Relaxed structures: I4/mmm MoSi2(101) on Imma SiB3(010)

4 cells of MoSi2(101) on 1 of SiB3(010), with [010] along [001]; the film is strained by −1.1% and −3.1% in the plane and +1.1% along its normal. The learned potential PET-MAD placed the film on the substrate, for up to three pairs of terminations. DFT then relaxed up to 6 Å on each side of the interface, with the rest of the substrate held and the rest of the film rigid, and the same atoms of each slab alone.

The interface (96 B, 16 Mo and 64 Si atoms), relaxed in r2SCAN+rVV10:
176
Lattice="6.1996 0 0 0 8.3524 0 0 0 50.4" pbc="T T F"
Si 6.019 2.188 6.834
Si 3.727 2.213 7.238
Si 6.197 0.407 8.229
Si 3.08 4.143 8.187
B 3.143 0.926 8.722
B 6.157 3.218 8.717
B 6.153 4.951 8.886
B 3.129 7.538 8.853
B 1.695 0.028 9.192
B 1.396 4.169 9.197
B 4.74 4.168 9.3
B 4.545 8.35 9.298
B 2.136 1.465 10.141
B 0.97 2.712 10.139
B 0.944 5.649 10.11
B 2.117 6.888 10.099
B 4.071 1.456 10.203
B 5.23 2.706 10.219
B 5.238 5.648 10.174
B 4.059 6.876 10.166
B 1.428 4.192 11.016
B 1.664 8.346 11.01
B 4.812 4.184 11.105
B 4.476 8.328 11.1
B 3.067 0.897 11.564
B 0.03 3.274 11.564
B 0.025 5.107 11.566
B 3.06 7.417 11.554
Si 3.115 4.177 12.096
Si 6.176 8.349 12.092
Si 2.706 1.936 13.279
Si 0.394 2.24 13.279
Si 0.394 6.112 13.279
Si 2.706 6.417 13.279
Si 6.184 0 14.475
Si 3.116 4.176 14.475
B 3.084 0.926 15
B 0.016 3.25 15
B 0.016 5.103 15
B 3.084 7.426 15
B 1.681 0 15.545
B 4.488 0 15.48
B 1.419 4.176 15.545
B 4.812 4.176 15.48
B 2.137 1.463 16.434
B 4.062 1.463 16.394
B 0.963 2.713 16.434
B 5.237 2.713 16.394
B 0.963 5.639 16.434
B 5.237 5.639 16.394
B 2.137 6.89 16.434
B 4.062 6.89 16.394
B 1.712 0 17.348
B 4.519 0 17.283
B 1.388 4.176 17.348
B 4.781 4.176 17.283
B 3.116 0.926 17.828
B 6.184 3.25 17.828
B 6.184 5.103 17.828
B 3.116 7.426 17.828
Si 0.016 0 18.354
Si 3.084 4.176 18.354
Si 3.494 1.936 19.55
Si 5.806 2.24 19.55
Si 5.806 6.112 19.55
Si 3.494 6.417 19.55
Si 0.016 0 20.746
Si 3.084 4.176 20.746
B 3.116 0.926 21.271
B 6.184 3.25 21.271
B 6.184 5.103 21.271
B 3.116 7.426 21.271
B 1.712 0 21.751
B 4.519 0 21.816
B 1.388 4.176 21.751
B 4.781 4.176 21.816
B 2.137 1.463 22.665
B 4.062 1.463 22.705
B 0.963 2.713 22.665
B 5.237 2.713 22.705
B 0.963 5.639 22.665
B 5.237 5.639 22.705
B 2.137 6.89 22.665
B 4.062 6.89 22.705
B 1.681 0 23.554
B 4.488 0 23.619
B 1.419 4.176 23.554
B 4.812 4.176 23.619
B 3.084 0.926 24.099
B 0.016 3.25 24.099
B 0.016 5.103 24.099
B 3.084 7.426 24.099
Si 6.184 0 24.625
Si 3.116 4.176 24.625
Si 2.706 1.936 25.821
Si 0.394 2.24 25.821
Si 0.394 6.112 25.821
Si 2.706 6.417 25.821
Si 6.196 0.047 27.008
Si 3.133 4.136 27.035
B 0.028 5.049 27.545
B 3.108 7.474 27.467
B 3.108 0.997 27.554
B 0.028 3.2 27.603
B 1.716 0.045 28.027
B 4.492 0.047 27.988
B 1.441 4.146 28.115
B 4.82 4.144 28.075
B 4.073 6.886 28.83
B 0.989 5.642 28.926
B 5.245 5.642 28.905
B 2.157 6.888 28.853
B 2.185 1.478 29.028
B 4.047 1.48 29.006
B 5.252 2.705 29.041
B 0.986 2.707 29.063
B 4.513 8.323 29.743
B 1.726 8.322 29.773
B 1.446 4.213 29.933
B 4.78 4.21 29.905
B 3.124 7.384 30.219
B 3.123 0.769 30.443
B 0.01 3.383 30.375
B 0.008 5.165 30.353
Si 0.013 0.065 30.67
Si 3.12 4.069 31.172
Si 0.009 6.49 31.934
Si 3.122 6.463 31.933
Si 3.119 0.713 32.575
Si 0.013 0.616 32.871
Si 1.528 4.746 32.99
Si 4.699 4.747 32.992
Mo 3.115 3.032 33.791
Mo 1.569 7.149 33.829
Mo 4.66 7.15 33.835
Mo 0.013 3.011 33.868
Si 1.61 1.225 34.697
Si 4.618 1.225 34.7
Si 3.114 5.387 34.832
Si 0.014 5.403 34.877
Si 1.573 3.586 35.788
Si 4.655 3.586 35.789
Si 0.015 7.798 35.796
Si 3.113 7.797 35.79
Mo 0.014 1.817 36.778
Mo 3.114 1.815 36.79
Mo 1.57 5.997 36.802
Mo 4.658 5.997 36.802
Si 1.564 0.034 37.789
Si 4.664 0.034 37.789
Si 0.014 4.204 37.792
Si 3.114 4.204 37.793
Si 1.564 2.405 38.786
Si 4.664 2.405 38.786
Si 0.014 6.581 38.786
Si 3.114 6.581 38.786
Mo 0.014 0.613 39.766
Mo 3.114 0.613 39.766
Mo 1.564 4.79 39.766
Mo 4.664 4.79 39.766
Si 0.015 3.011 40.79
Si 3.115 3.011 40.79
Si 1.565 7.188 40.79
Si 4.665 7.188 40.79
Si 1.565 1.23 41.788
Si 4.665 1.23 41.788
Si 0.015 5.407 41.788
Si 3.115 5.407 41.788
Mo 1.567 3.638 42.692
Mo 4.666 3.638 42.692
Mo 0.017 7.814 42.692
Mo 3.116 7.814 42.692
Si 0.013 1.851 43.663
Si 3.113 1.851 43.663
Si 1.563 6.027 43.663
Si 4.663 6.027 43.663

The strained slab of I4/mmm MoSi2(101) alone (16 Mo and 32 Si atoms), relaxed in r2SCAN+rVV10:
48
Lattice="6.1996 0 0 0 8.3524 0 0 0 24" pbc="T T F"
Si 0.007 0.569 6.602
Si 3.107 0.569 6.602
Si 1.557 4.745 6.602
Si 4.657 4.745 6.602
Mo 0.007 2.987 7.556
Mo 3.107 2.987 7.555
Mo 1.557 7.164 7.556
Mo 4.657 7.164 7.556
Si 1.557 1.228 8.461
Si 4.657 1.228 8.461
Si 0.007 5.404 8.461
Si 3.107 5.404 8.461
Si 1.557 3.604 9.476
Si 4.657 3.604 9.476
Si 0.007 7.781 9.476
Si 3.107 7.781 9.476
Mo 0.007 1.808 10.504
Mo 3.107 1.808 10.504
Mo 1.557 5.984 10.504
Mo 4.657 5.984 10.504
Si 1.557 0.015 11.494
Si 4.657 0.015 11.494
Si 0.007 4.191 11.494
Si 3.107 4.191 11.494
Si 1.557 2.394 12.494
Si 4.657 2.394 12.494
Si 0.007 6.57 12.494
Si 3.107 6.57 12.494
Mo 0.007 0.602 13.474
Mo 3.107 0.602 13.474
Mo 1.557 4.778 13.474
Mo 4.657 4.778 13.474
Si 0.008 3 14.498
Si 3.108 3 14.498
Si 1.558 7.176 14.498
Si 4.658 7.176 14.498
Si 1.558 1.219 15.496
Si 4.658 1.219 15.496
Si 0.008 5.395 15.496
Si 3.108 5.395 15.496
Mo 1.56 3.627 16.4
Mo 4.659 3.627 16.4
Mo 0.01 7.803 16.4
Mo 3.11 7.803 16.4
Si 0.006 1.84 17.371
Si 3.106 1.84 17.371
Si 1.556 6.016 17.371
Si 4.656 6.016 17.371
